Relaxed structures from a DFT study of one Sb atom on free-standing monolayer 1T-ZrS2 with one S vacancy in the upper face

They can include metastable forms and reference structures, such as a clean host or a free molecule. Learned potentials proposed many of the starting structures, and made any amorphous part.

A slab (S31SbZr16, net moment 1 μB), relaxed in r2SCAN+rVV10:
48
Lattice="14.7135 0 0 -7.3568 12.7423 0 0 0 17" pbc="T T F"
S -0.002 2.145 6.757
S 3.742 2.205 6.808
S 7.354 2.157 6.825
S 10.969 2.204 6.81
S -1.865 5.326 6.82
S 1.859 5.327 6.819
S -3.7 8.5 6.837
S -0.003 8.514 6.806
S 3.693 8.498 6.836
S -5.522 11.688 6.784
S -1.839 11.711 6.798
S 1.833 11.711 6.797
S 5.517 11.688 6.782
S 5.51 5.359 6.863
S 9.201 5.359 6.865
S 7.355 8.486 6.859
Zr 1.867 1.086 8.118
Zr 12.846 1.086 8.119
Zr -0.002 4.289 8.227
Zr -1.845 7.454 8.239
Zr 1.841 7.455 8.242
Zr -0.003 10.645 8.227
Zr 7.352 10.62 8.191
Zr 5.518 1.08 8.276
Zr 9.196 1.078 8.276
Zr 3.672 4.254 8.315
Zr 7.354 4.268 8.256
Zr 11.033 4.256 8.319
Zr 5.506 7.45 8.338
Zr 9.201 7.453 8.34
Zr -3.656 10.644 8.261
Zr 3.651 10.643 8.258
S 3.678 0.015 9.655
S 7.354 0.016 9.698
S 11.03 0.013 9.655
S -1.804 3.169 9.675
S 1.802 3.176 9.675
S 5.522 3.205 9.724
S 9.187 3.205 9.725
S -3.655 6.406 9.738
S -0.003 6.383 9.681
S 3.651 6.405 9.737
S 7.354 6.384 9.749
S -5.531 9.635 9.7
S -1.83 9.582 9.686
S 1.825 9.582 9.686
S 5.523 9.633 9.697
Sb 0.002 0.146 10.243

A slab (S31SbZr16, net moment 1 μB), relaxed in r2SCAN+rVV10:
48
Lattice="14.7135 0 0 -7.3568 12.7423 0 0 0 17" pbc="T T F"
S 0.077 2.145 6.707
S 5.518 11.613 6.688
S 3.825 2.15 6.84
S 10.852 2.176 6.753
S -1.877 5.349 6.798
S 3.677 8.425 6.794
S 7.318 8.403 6.846
S 5.522 5.222 6.934
S 1.897 5.318 6.859
S 9.141 5.333 6.917
S -3.726 8.523 6.888
S -0.02 8.521 6.851
S -5.574 11.694 6.889
S 1.82 11.729 6.911
S 7.364 2.106 7.001
S -1.844 11.731 6.955
Zr 12.826 1.125 7.842
Zr 2.018 1.195 8.083
Zr -0.029 4.29 8.209
Zr 3.671 10.528 8.152
Zr 7.318 10.546 8.21
Zr 11.046 4.274 8.295
Zr 1.818 7.415 8.294
Zr -1.859 7.461 8.282
Zr 5.531 7.451 8.31
Zr -3.701 10.621 8.329
Zr 0.005 10.61 8.335
Zr 9.192 1.103 8.391
Zr 3.704 4.333 8.414
Zr 7.352 4.264 8.447
Zr 9.191 7.407 8.375
Zr 5.572 1.043 8.489
S -1.814 3.146 9.561
S 1.76 3.101 9.674
S -0.025 6.348 9.709
S 5.401 9.497 9.721
S 1.882 9.566 9.708
S 9.117 9.629 9.743
S 4.019 12.688 9.694
S 3.551 0.048 9.754
S 9.255 3.182 9.822
S -3.672 6.371 9.779
S 3.618 6.382 9.816
S 7.349 6.397 9.827
S -1.867 9.558 9.763
S 5.509 3.204 9.867
S 0.053 12.717 9.875
Sb 6.521 12.613 10.312

A slab (S31SbZr16, net moment 1 μB), relaxed in r2SCAN+rVV10:
48
Lattice="14.7135 0 0 -7.3568 12.7423 0 0 0 17" pbc="T T F"
S 7.355 8.22 6.616
S -5.461 11.738 6.626
S 5.457 11.738 6.626
S -0.002 2.081 6.801
S 3.829 2.209 6.791
S 10.881 2.209 6.792
S -3.706 8.47 6.847
S 3.702 8.469 6.846
S -1.78 11.749 6.833
S 1.774 11.75 6.833
S 5.523 5.246 6.909
S 9.187 5.246 6.91
S -1.884 5.302 6.88
S 1.879 5.302 6.88
S -0.003 8.497 6.868
S 7.355 2.136 6.953
Zr 7.355 10.451 7.587
Zr 2.042 1.175 8.001
Zr 12.669 1.174 8.001
Zr -3.591 10.651 8.156
Zr 3.585 10.651 8.154
Zr -0.003 4.265 8.256
Zr 5.532 7.334 8.283
Zr 9.177 7.334 8.284
Zr -1.846 7.437 8.297
Zr 1.841 7.437 8.296
Zr -0.003 10.607 8.315
Zr 5.578 1.073 8.422
Zr 9.131 1.073 8.423
Zr 3.7 4.293 8.419
Zr 11.009 4.293 8.42
Zr 7.355 4.221 8.471
S 5.666 9.718 9.548
S 9.042 9.718 9.55
S 1.797 3.048 9.674
S 12.913 3.047 9.675
S -0.002 6.345 9.737
S -1.908 9.591 9.727
S 1.903 9.591 9.726
S -3.836 12.728 9.663
S 3.831 12.727 9.663
S -3.704 6.415 9.807
S 3.699 6.415 9.806
S 7.354 6.43 9.811
S 5.49 3.172 9.885
S 9.219 3.172 9.886
S -0.003 12.7 9.859
Sb 7.353 11.398 10.384

A slab (S31SbZr16, net moment 1 μB), relaxed in r2SCAN+rVV10:
48
Lattice="14.7135 0 0 -7.3568 12.7423 0 0 0 17" pbc="T T F"
Sb 3.85 12.071 6.24
S 10.658 2.491 7.411
S 0.071 2.073 7.529
S 5.997 11.568 7.464
S 1.479 11.786 7.513
S 3.867 2.217 7.606
S 3.723 8.335 7.6
S 1.898 5.291 7.663
S -1.887 5.364 7.7
S 7.408 8.299 7.723
S -0.036 8.501 7.707
S 7.261 2.216 7.782
S 5.551 5.296 7.82
S -5.499 11.664 7.832
S -1.902 11.72 7.82
S 9.12 5.373 7.853
S -3.716 8.493 7.859
Zr 12.529 1.152 8.321
Zr 3.714 10.648 8.69
Zr 2.097 1.207 8.824
Zr -0.001 4.245 9
Zr 7.399 10.275 9.045
Zr 9.116 1.114 9.082
Zr 1.826 7.457 9.091
Zr 3.697 4.311 9.243
Zr 11.047 4.254 9.217
Zr -1.833 7.445 9.181
Zr 0.032 10.61 9.189
Zr 5.577 1.063 9.296
Zr 5.462 7.396 9.255
Zr -3.65 10.645 9.303
Zr 7.344 4.276 9.351
Zr 9.27 7.349 9.388
S 11.214 0.031 10.138
S 12.881 2.903 10.244
S 1.983 9.608 10.419
S 1.762 3.074 10.468
S 0.036 6.29 10.532
S 5.465 9.665 10.463
S 3.561 0.106 10.599
S 9.222 3.116 10.646
S 7.444 0.014 10.655
S 5.458 3.196 10.736
S -3.602 6.33 10.737
S 3.612 6.398 10.669
S -1.786 9.554 10.664
S 9.137 9.577 10.698
S 7.298 6.39 10.76

A slab (S31SbZr16, net moment 1 μB), relaxed in r2SCAN+rVV10:
48
Lattice="14.7135 0 0 -7.3568 12.7423 0 0 0 17" pbc="T T F"
Sb 6.629 11.037 5.965
S 7.361 8.088 7.776
S 3.87 2.205 7.913
S 10.88 2.216 7.921
S -5.455 11.764 7.922
S 5.4 11.795 7.917
S 1.869 5.262 8.045
S -3.663 8.449 8.004
S 0.001 8.474 8.01
S 3.668 8.453 8.004
S -1.806 11.7 8.032
S -0.008 2.022 8.074
S 7.371 2.134 8.115
S 5.544 5.233 8.094
S 9.176 5.241 8.08
S -1.852 5.284 8.063
S 1.811 11.672 8.054
Zr 7.346 10.284 8.807
Zr 2.143 1.192 9.185
Zr 12.607 1.3 9.262
Zr 1.831 7.375 9.438
Zr -3.703 10.596 9.421
Zr 9.137 1.03 9.545
Zr 0.014 4.237 9.479
Zr -1.847 7.42 9.45
Zr 5.501 7.355 9.49
Zr 9.211 7.387 9.49
Zr 3.587 10.518 9.476
Zr -0.04 10.591 9.458
Zr 5.616 1.027 9.568
Zr 7.365 4.229 9.623
Zr 3.734 4.29 9.584
Zr 10.979 4.333 9.567
S 5.686 9.652 10.64
S 9.023 9.638 10.66
S 3.589 0.005 10.846
S 3.821 12.708 10.808
S 1.836 3.064 10.852
S 12.877 3.129 10.9
S -0.003 6.344 10.908
S 1.846 9.517 10.923
S -1.879 9.555 10.894
S 9.208 3.147 11.009
S 5.516 3.151 11.025
S -3.684 6.39 11.007
S 3.674 6.384 11.001
S 7.354 6.389 10.979
S 0.017 12.684 11.035

A slab (S31SbZr16, net moment 1 μB), relaxed in r2SCAN+rVV10:
48
Lattice="14.7135 0 0 -7.3568 12.7423 0 0 0 17" pbc="T T F"
Sb 13.568 0.661 6.124
S 3.878 2.185 7.747
S 10.71 2.312 7.712
S 7.403 8.291 7.749
S 0.127 1.955 7.812
S -1.873 5.303 7.841
S 1.867 5.293 7.836
S 0.001 8.494 7.825
S 3.707 8.479 7.835
S 1.828 11.712 7.84
S 5.727 11.654 7.812
S 7.349 2.171 7.938
S 5.558 5.286 7.938
S 9.151 5.293 7.94
S -3.678 8.462 7.873
S -5.508 11.674 7.893
S -1.811 11.696 7.873
Zr 12.533 1.258 8.858
Zr 2.244 1.121 9.092
Zr 7.508 10.239 9.094
Zr 1.862 7.42 9.219
Zr -0.027 4.341 9.266
Zr -1.838 7.437 9.276
Zr -3.613 10.581 9.326
Zr -0.003 10.616 9.276
Zr 3.584 10.595 9.266
Zr 5.649 1.047 9.409
Zr 9.124 1.078 9.393
Zr 3.724 4.29 9.372
Zr 10.985 4.301 9.394
Zr 9.275 7.326 9.41
Zr 5.504 7.372 9.373
Zr 7.358 4.247 9.477
S 11.182 0.035 10.579
S 12.917 3.04 10.579
S 1.785 3.051 10.601
S 5.606 9.67 10.603
S 0.032 6.33 10.73
S 1.891 9.55 10.729
S 3.662 6.38 10.817
S -1.783 9.525 10.753
S -5.507 9.569 10.759
S -3.684 12.727 10.758
S 5.496 3.173 10.857
S 9.21 3.177 10.876
S -3.611 6.371 10.871
S 7.356 6.396 10.858
S 0.034 12.684 10.871

A slab (S31SbZr16, net moment 1 μB), relaxed in r2SCAN+rVV10:
48
Lattice="14.7135 0 0 -7.3568 12.7423 0 0 0 17" pbc="T T F"
S 0.005 2.123 6.772
S 7.337 2.121 6.834
S 3.709 2.159 6.832
S 10.949 2.168 6.798
S -1.851 5.305 6.795
S 1.863 5.301 6.835
S 9.185 5.318 6.825
S 7.337 8.437 6.819
S -3.685 8.482 6.799
S 0.004 8.493 6.801
S 3.697 8.477 6.83
S -5.504 11.677 6.769
S -1.831 11.695 6.809
S 1.835 11.695 6.799
S 5.519 11.68 6.763
S 5.49 5.319 6.866
Zr 12.852 1.078 8.113
Zr 7.373 10.598 8.138
Zr 1.864 1.061 8.158
Zr 7.357 4.247 8.248
Zr -0.018 4.266 8.244
Zr -1.842 7.43 8.224
Zr 1.843 7.431 8.24
Zr -0.001 10.621 8.228
Zr 3.655 10.622 8.232
Zr 5.528 1.052 8.297
Zr 9.207 1.065 8.287
Zr 3.676 4.245 8.334
Zr 11.037 4.239 8.279
Zr 5.524 7.439 8.328
Zr 9.208 7.43 8.281
Zr -3.662 10.605 8.254
S 1.792 3.128 9.691
S -1.831 3.19 9.657
S 5.526 3.184 9.731
S 9.19 3.189 9.714
S -3.671 6.379 9.7
S -0.009 6.371 9.68
S 3.653 6.387 9.74
S 7.363 6.367 9.725
S -1.83 9.548 9.679
S -5.513 9.574 9.657
S 1.841 9.565 9.678
S 5.545 9.625 9.682
S -3.703 12.725 9.669
S -0.003 12.726 9.71
S 3.687 12.729 9.66
Sb 14.616 0.023 10.237

A slab (S31SbZr16, net moment 1 μB), relaxed in r2SCAN+rVV10:
48
Lattice="14.7135 0 0 -7.3568 12.7423 0 0 0 17" pbc="T T F"
S 3.844 2.204 6.782
S 7.379 8.329 6.783
S 0.054 8.476 6.812
S -5.48 11.671 6.786
S 1.899 5.232 6.938
S -1.722 5.282 6.945
S -3.639 8.451 6.852
S 3.786 8.5 6.94
S 1.933 11.61 6.947
S -1.771 11.686 6.851
S 7.421 2.112 7.019
S 5.628 5.257 7.011
S 9.249 5.278 7.019
S -0.07 2.073 7.095
S 5.537 11.785 7.097
S 11.159 2.064 7.556
Zr 2.119 1.129 8.064
Zr 7.448 10.36 8.064
Zr 1.902 7.409 8.245
Zr -3.63 10.603 8.228
Zr -1.772 7.461 8.287
Zr 0.02 10.566 8.287
Zr 5.643 1.01 8.39
Zr 3.788 4.253 8.429
Zr 5.578 7.353 8.431
Zr 9.313 7.368 8.39
Zr 9.15 0.864 8.48
Zr 7.481 4.188 8.519
Zr 0.098 4.322 8.5
Zr 11.194 4.404 8.479
Zr 3.673 10.514 8.503
Sb 13.815 0.532 8.825
S -5.515 9.633 9.691
S -1.834 9.566 9.726
S -3.733 12.72 9.69
S 1.928 3.033 9.77
S 3.706 6.367 9.838
S 0.092 6.483 9.789
S 1.798 9.44 9.79
S 5.705 9.574 9.771
S 5.559 3.125 9.866
S 7.44 6.384 9.867
S -3.606 6.55 9.906
S -0.109 12.609 9.907
S 9.271 3.155 10.035
Zr 11.452 1.895 10.092
S -1.661 3.725 10.216
S 3.311 12.337 10.218
